Relaxed structures: R-3c Al2O3(11-23) on Fm-3m MnS(100)

2 cells of Al2O3(11-23) on 3 of MnS(100), with [1-100] along [01-3]; the film is strained by +1.6% and −3.6% in the plane and +0.8% along its normal. The learned potential PET-MAD placed the film on the substrate, for up to three pairs of terminations. DFT then relaxed up to 6 Å on each side of the interface, with the rest of the substrate held and the rest of the film rigid, and the same atoms of each slab alone.

The interface (64 Al, 42 Mn, 96 O and 42 S atoms), relaxed in r2SCAN+rVV10:
244
Lattice="3.646 7.261 0 -7.2921 7.261 0 0 0 48" pbc="T T F"
S -1.824 5.382 7.129
S 1.822 5.382 7.129
S -5.47 9.01 7.129
S -1.824 9.01 7.129
S 1.822 9.01 7.129
S -1.824 12.643 7.129
Mn -0.003 3.568 7.316
Mn -3.648 7.199 7.314
Mn -0.002 7.199 7.314
Mn -3.648 10.829 7.316
Mn -0.002 10.829 7.316
Mn -3.648 14.46 7.314
Mn -1.824 5.384 9.748
Mn 1.822 5.384 9.748
Mn -5.47 9.015 9.748
Mn -1.824 9.015 9.748
Mn 1.822 9.015 9.748
Mn -1.824 12.645 9.748
S -0.001 3.567 9.832
S -3.646 7.198 9.83
S 0 7.198 9.83
S -3.646 10.828 9.832
S 0 10.828 9.832
S -3.646 14.459 9.83
Mn 0 3.568 12.405
S -1.823 5.383 12.405
S 1.823 5.383 12.405
Mn -3.646 7.199 12.405
Mn 0 7.199 12.405
S -5.469 9.014 12.405
S -1.823 9.014 12.405
S 1.823 9.014 12.405
Mn -3.646 10.829 12.405
Mn 0 10.829 12.405
S -1.823 12.644 12.405
Mn -3.646 14.46 12.405
S 0 3.584 14.977
Mn -1.823 5.399 14.977
Mn 1.823 5.399 14.977
S -3.646 7.214 14.977
S 0 7.214 14.977
Mn -5.469 9.03 14.977
Mn -1.823 9.03 14.977
Mn 1.823 9.03 14.977
S -3.646 10.845 14.977
S 0 10.845 14.977
Mn -1.823 12.66 14.977
S -3.646 14.475 14.977
Mn 0 3.599 17.55
S -1.823 5.415 17.55
S 1.823 5.415 17.55
Mn -3.646 7.23 17.55
Mn 0 7.23 17.55
S -5.469 9.045 17.55
S -1.823 9.045 17.55
S 1.823 9.045 17.55
Mn -3.646 10.86 17.55
Mn 0 10.86 17.55
S -1.823 12.676 17.55
Mn -3.646 14.491 17.55
Mn -1.866 5.321 20.057
S -0.023 7.195 20.086
S 3.636 7.259 20.105
Mn -5.512 8.951 20.057
S -3.669 10.826 20.086
S -0.01 10.889 20.105
S 0.001 3.579 20.182
Mn 1.902 5.465 20.163
S -3.645 7.21 20.182
Mn -1.744 9.096 20.163
Mn 1.789 9.078 20.266
Mn -1.857 12.708 20.266
Mn 0.069 7.372 22.465
Mn -3.577 11.002 22.465
Mn -0.005 3.508 22.69
S 1.734 5.328 22.682
Mn -3.651 7.138 22.69
S -1.912 8.958 22.682
S -1.642 5.49 22.934
S -5.288 9.12 22.934
S 1.715 9.125 22.941
S -1.931 12.756 22.941
Mn -0.307 10.098 24.095
Mn -3.953 13.728 24.094
Al -1.935 5.506 25.13
Al -5.582 9.136 25.13
O 0.276 2.844 25.507
O -3.37 6.475 25.507
O 2.565 7.668 25.647
O -1.081 11.299 25.646
O 1.458 5.486 25.799
O -2.189 9.116 25.799
Al 0.798 7.193 25.901
O 0.471 8.997 25.871
Al -2.848 10.823 25.901
O -3.175 12.628 25.871
Al -1.363 2.229 25.965
O -1.981 4.001 25.984
Al -5.009 5.86 25.965
O -0.911 6.658 26.039
O -5.628 7.632 25.984
O -4.557 10.289 26.039
Al 1.144 3.983 26.705
Al -2.502 7.613 26.705
Al 2.808 6.1 26.955
Al -0.838 9.73 26.955
O 1.128 7.036 27.716
O -2.518 10.666 27.716
O -1.325 2.315 27.832
Al -2.035 4.165 27.821
O -4.972 5.946 27.832
Al -5.681 7.795 27.821
O -0.185 4.574 27.851
O -3.83 8.204 27.851
O -2.338 6.003 28.039
O -5.984 9.633 28.039
Al -0.514 6.396 28.128
O -1.191 8.238 28.054
Al -4.16 10.027 28.128
O -4.837 11.868 28.054
O -0.039 10.804 28.212
O -3.685 14.434 28.212
Al 2.027 8.087 28.882
Al -1.619 11.718 28.882
Al -0.044 3.043 29.111
Al -3.69 6.673 29.11
O -1.647 3.946 29.756
O -5.293 7.576 29.756
Al -1.202 8.384 29.91
O 0.659 8.752 29.941
Al -4.848 12.014 29.91
O -2.987 12.382 29.941
O -0.489 6.517 29.951
O -4.135 10.147 29.951
O -0.356 1.542 30.166
Al -3.281 3.313 30.183
O -4.002 5.172 30.166
O 2.152 6.569 30.164
Al -6.927 6.943 30.183
O -1.494 10.2 30.164
O 0.81 4.109 30.342
O -2.836 7.74 30.342
Al -0.782 5.016 30.975
Al -4.428 8.647 30.975
Al 0.786 7.232 31.224
Al -2.86 10.862 31.224
O -0.807 8.141 31.856
O -4.453 11.771 31.856
Al -0.361 1.673 32.017
O -3.286 3.446 32.033
Al -4.007 5.304 32.017
O -2.148 5.679 32.032
O -6.932 7.076 32.033
O -5.794 9.309 32.032
O -0.659 3.501 32.261
Al 1.201 3.875 32.28
O 0.479 5.734 32.264
O -4.305 7.131 32.261
Al -2.446 7.505 32.28
O -3.167 9.365 32.264
O 1.645 8.302 32.44
O -2.001 11.932 32.44
Al 0.053 9.209 33.073
Al -3.593 12.84 33.073
Al -2.025 4.163 33.321
Al -5.671 7.794 33.321
O 0.028 1.442 33.954
O -3.618 5.072 33.954
O 1.196 4.008 34.13
Al 0.474 5.866 34.114
O 2.333 6.241 34.13
O -2.45 7.638 34.13
Al -3.172 9.496 34.114
O -1.313 9.871 34.13
O -2.332 2.666 34.361
O -5.978 6.296 34.361
O 0.176 7.693 34.358
Al 2.036 8.068 34.378
O -3.47 11.324 34.358
Al -1.61 11.698 34.378
O -1.165 5.234 34.537
O -4.811 8.864 34.537
Al 0.888 2.51 35.17
Al -2.757 6.141 35.17
Al -1.189 8.356 35.419
Al -4.835 11.986 35.419
O 0.864 5.634 36.051
O -2.782 9.265 36.051
Al -2.337 2.797 36.212
O -0.478 3.172 36.227
Al -5.983 6.428 36.212
O -4.124 6.803 36.227
O 2.031 8.2 36.228
O -1.615 11.831 36.228
O -2.635 4.625 36.456
Al -0.775 4.999 36.475
O -1.497 6.858 36.459
O -6.281 8.256 36.456
Al -4.421 8.63 36.475
O -5.143 10.489 36.459
O -0.328 9.422 36.62
O -3.974 13.053 36.62
Al 1.689 6.718 37.285
Al -1.957 10.349 37.285
Al -0.353 1.685 37.522
Al -3.999 5.316 37.522
O -1.939 2.575 38.182
O -5.585 6.205 38.182
Al -1.467 6.93 38.268
Al -5.113 10.561 38.268
O -0.774 5.125 38.37
O 0.347 7.395 38.403
O -4.42 8.755 38.37
O -3.299 11.026 38.403
O 1.85 5.142 38.528
O 2.981 7.413 38.507
O -1.796 8.772 38.528
Al 0.04 9.24 38.474
O -0.665 11.043 38.507
Al -3.607 12.87 38.474
O 0.564 2.686 38.694
O -3.082 6.316 38.694
Al -1.234 3.513 39.66
Al 0.515 5.585 39.691
Al -4.88 7.143 39.66
Al -3.131 9.216 39.691
Al 3.053 7.522 40.349
O 0.004 9.402 40.325
Al -0.593 11.153 40.349
O -3.642 13.032 40.325
Al 0.842 2.482 40.52
Al -2.804 6.112 40.52
O -1.067 6.652 40.451
O -4.713 10.282 40.451
O -2.497 4.359 40.577
O -6.143 7.99 40.577
O -0.93 1.982 40.69
O 0.221 4.176 40.676
O -4.576 5.613 40.69
O -3.425 7.807 40.676
Al 0.105 7.835 40.849
Al -3.541 11.466 40.849
O 1.452 6.807 40.872
O -2.194 10.437 40.872

The strained slab of R-3c Al2O3(11-23) alone (64 Al and 96 O atoms), relaxed in r2SCAN+rVV10:
160
Lattice="3.646 7.261 0 -7.2921 7.261 0 0 0 28.8" pbc="T T F"
O 0.208 2.944 6.721
O -3.438 6.574 6.721
Al -2.097 5.54 6.769
Al -5.743 9.171 6.769
O 1.438 5.571 6.918
O 2.592 7.764 6.906
O -2.208 9.202 6.919
O -1.054 11.395 6.906
O 0.511 9.014 7.018
O -3.135 12.644 7.018
Al 0.819 7.264 7.076
Al -2.827 10.894 7.076
Al -1.395 2.227 7.243
Al -5.041 5.857 7.243
O -0.921 6.724 7.154
O -4.567 10.354 7.154
O -1.995 3.97 7.272
O -5.641 7.601 7.273
Al 1.143 4.162 7.898
Al 2.894 6.231 7.931
Al -2.503 7.792 7.898
Al -0.752 9.862 7.931
O 1.097 7.061 8.904
O -2.549 10.692 8.904
O -1.311 2.329 9.086
Al -2.021 4.128 9.12
O -0.187 4.602 9.066
O -4.958 5.959 9.087
Al -5.667 7.759 9.12
O -3.833 8.233 9.066
O -2.33 5.978 9.185
O -1.213 8.253 9.215
O -5.976 9.608 9.185
O -4.859 11.884 9.215
Al -0.516 6.44 9.332
Al -4.162 10.07 9.332
O -0.045 10.797 9.411
O -3.691 14.427 9.411
Al 2.019 8.061 10.075
Al -1.627 11.692 10.075
Al -0.019 3.025 10.314
Al -3.665 6.655 10.314
O -1.652 3.949 10.974
O -5.298 7.58 10.974
O -0.508 6.519 11.149
Al -1.209 8.399 11.082
O 0.652 8.749 11.139
O -4.154 10.15 11.149
Al -4.855 12.029 11.082
O -2.994 12.379 11.139
O -0.363 1.541 11.37
Al -3.287 3.312 11.386
O -4.009 5.171 11.37
O 2.145 6.569 11.367
Al -6.933 6.943 11.386
O -1.501 10.199 11.367
O 0.804 4.109 11.546
O -2.842 7.739 11.546
Al -0.788 5.016 12.178
Al -4.434 8.646 12.178
Al 0.78 7.231 12.427
Al -2.866 10.862 12.427
O -0.813 8.14 13.06
O -4.459 11.771 13.06
Al -0.368 1.673 13.22
O -3.292 3.445 13.236
Al -4.014 5.303 13.22
O -2.155 5.678 13.236
O -6.938 7.076 13.236
O -5.801 9.309 13.236
O -0.666 3.501 13.464
Al 1.194 3.874 13.483
O 0.472 5.734 13.467
O -4.312 7.131 13.464
Al -2.452 7.505 13.483
O -3.174 9.364 13.467
O 1.639 8.302 13.643
O -2.007 11.932 13.643
Al 0.047 9.209 14.276
Al -3.599 12.839 14.276
Al -2.031 4.163 14.525
Al -5.677 7.793 14.525
O 0.022 1.441 15.157
O -3.624 5.072 15.157
O 1.189 4.007 15.333
Al 0.468 5.865 15.317
O 2.326 6.24 15.333
O -2.457 7.638 15.333
Al -3.178 9.496 15.317
O -1.32 9.871 15.333
O -2.339 2.665 15.565
O -5.985 6.296 15.565
O 0.17 7.693 15.562
Al 2.029 8.067 15.581
O -3.476 11.323 15.562
Al -1.617 11.698 15.581
O -1.172 5.233 15.741
O -4.818 8.864 15.741
Al 0.882 2.51 16.373
Al -2.764 6.14 16.373
Al -1.196 8.355 16.622
Al -4.842 11.986 16.622
O 0.857 5.634 17.255
O -2.789 9.264 17.255
Al -2.343 2.797 17.415
O -0.484 3.172 17.43
Al -5.989 6.427 17.415
O -4.131 6.802 17.43
O 2.024 8.2 17.431
O -1.622 11.83 17.431
O -2.641 4.625 17.659
Al -0.782 4.999 17.678
O -1.503 6.858 17.662
O -6.287 8.255 17.659
Al -4.428 8.629 17.678
O -5.149 10.488 17.662
O -0.334 9.422 17.823
O -3.98 13.052 17.823
Al 1.682 6.718 18.489
Al -1.964 10.348 18.489
Al -0.359 1.685 18.725
Al -4.005 5.315 18.725
O -1.945 2.574 19.386
O -5.591 6.205 19.386
Al -1.473 6.93 19.472
Al -5.119 10.56 19.472
O -0.781 5.124 19.573
O 0.341 7.395 19.606
O -4.427 8.755 19.573
O -3.305 11.025 19.606
O 1.844 5.141 19.731
O 2.975 7.412 19.711
O -1.802 8.772 19.731
Al 0.033 9.239 19.678
O -0.671 11.043 19.711
Al -3.613 12.87 19.678
O 0.557 2.685 19.897
O -3.089 6.316 19.897
Al -1.24 3.512 20.863
Al 0.509 5.585 20.895
Al -4.886 7.143 20.863
Al -3.137 9.215 20.895
O -0.003 9.401 21.528
O -3.649 13.032 21.528
Al 3.047 7.522 21.552
Al -0.599 11.152 21.552
Al 0.836 2.481 21.723
Al -2.81 6.112 21.723
O -1.073 6.651 21.654
O -4.719 10.281 21.654
O -2.504 4.359 21.78
O -6.15 7.989 21.78
O -0.937 1.982 21.893
O 0.214 4.176 21.879
O -4.583 5.612 21.893
O -3.431 7.806 21.879
O 1.445 6.806 22.075
Al 0.098 7.835 22.052
O -2.201 10.437 22.075
Al -3.548 11.465 22.052
